Relaxed point defects in HfZr4N6 (Cmcm)

Each is one defect in a periodic cell, named by the atoms that it adds and removes. Nearby atoms may have rearranged, and its site needn't be the most stable one. Unless it was free, the lattice is the bulk crystal's, which may come from another functional.

Te in place of one N atom (Hf10N59TeZr40), relaxed in r2SCAN:
110
Lattice="-7.8351 -5.3143 0 0 -10.6286 0 0 -21.2571 16.1089" pbc="T T T"
N -6.246 -10.699 0.113
N -3.121 -10.691 0.062
N -4.714 -5.377 0.062
N -1.589 -5.384 0.113
N 0 -0.094 0.056
Zr -6.256 -14.544 0.728
Zr -1.579 -9.23 0.728
Zr -4.715 -9.248 0.783
Zr -3.12 -3.934 0.783
Zr 0 -3.933 0.779
N -1.559 -13.113 1.403
N -6.276 -7.799 1.403
N -4.693 -13.122 1.451
N -3.142 -7.807 1.451
N 0 -7.804 1.489
Zr -3.114 -11.729 2.196
Zr 0 -11.709 2.187
Zr -4.721 -6.414 2.196
Zr -6.258 -11.765 2.281
Zr -1.577 -6.451 2.281
N -6.274 -15.505 2.702
N -3.136 -15.527 2.709
N -4.699 -10.213 2.709
N -1.561 -10.191 2.702
N 0 -4.89 2.693
Hf -6.268 -19.696 3.97
N -4.716 -18.17 4.005
Hf -4.706 -14.38 3.963
Hf -1.567 -14.381 3.97
N -6.241 -12.862 4.038
N -3.119 -12.856 4.005
N 0 -12.855 3.998
Hf -3.129 -9.066 3.963
Hf 0 -9.041 3.999
N -1.594 -7.548 4.038
N -4.672 -20.755 5.315
N -6.269 -15.503 5.3
N -3.163 -15.44 5.315
N 0 -15.432 5.302
N -1.566 -10.189 5.3
Zr -4.695 -17.023 5.745
Zr -3.141 -11.708 5.745
Zr 0 -11.707 5.728
Zr -6.273 -22.291 5.807
Zr -1.562 -16.977 5.807
N 0 -18.419 6.489
N -3.14 -18.314 6.642
N -4.695 -13 6.642
N -6.257 -18.295 6.683
N -1.578 -12.98 6.683
Zr -4.702 -19.786 7.225
Zr -1.574 -19.784 7.215
Zr -6.261 -14.47 7.215
Zr -3.133 -14.472 7.225
Zr 0 -14.466 7.254
N -3.142 -21.211 7.942
N -4.693 -15.897 7.942
N -6.256 -21.175 7.955
N -1.579 -15.86 7.955
N 0 -10.589 7.956
Zr 0 -17.35 8.492
Zr -4.719 -22.586 8.791
Zr -1.557 -22.58 8.761
Zr -6.278 -17.266 8.761
Zr -3.116 -17.271 8.791
N -6.275 -24.142 9.224
N -1.56 -18.828 9.224
N -3.189 -24.028 9.376
N -4.646 -18.713 9.376
N 0 -13.418 9.369
Zr -6.148 -20.008 10.169
Zr -1.687 -14.694 10.169
Zr -4.76 -25.341 10.304
Zr -3.075 -20.027 10.304
Zr 0 -19.99 10.294
N -3.314 -26.858 10.605
N -4.521 -21.543 10.605
N -6.303 -26.925 10.679
N -1.532 -21.611 10.679
Te 0 -16.592 11.084
N -6.26 -29.569 12.014
Hf -4.674 -28.024 11.986
N -1.576 -24.255 12.014
Hf -3.161 -22.709 11.986
Hf 0 -22.718 11.991
N -4.613 -24.369 12.137
N -3.223 -19.055 12.137
N 0 -19.272 12.218
Hf -1.655 -28.542 12.845
Hf -6.18 -23.228 12.845
N -6.247 -27.092 13.393
N -3.143 -27.087 13.443
N -4.692 -21.773 13.443
N -1.588 -21.778 13.393
Zr -6.262 -30.754 13.747
N 0 -27.011 13.708
Zr -1.573 -25.44 13.747
Zr 0 -20.332 14.049
Zr -3.171 -30.938 14.058
Zr -4.664 -25.624 14.058
N -1.57 -29.473 14.743
N -6.266 -24.159 14.743
N 0 -24.231 14.75
N -4.743 -29.547 14.809
N -3.092 -24.233 14.809
Zr -6.27 -28.074 15.368
Zr -1.565 -22.76 15.368
Zr -4.667 -33.364 15.471
Zr -3.168 -28.05 15.471
Zr 0 -28.023 15.518
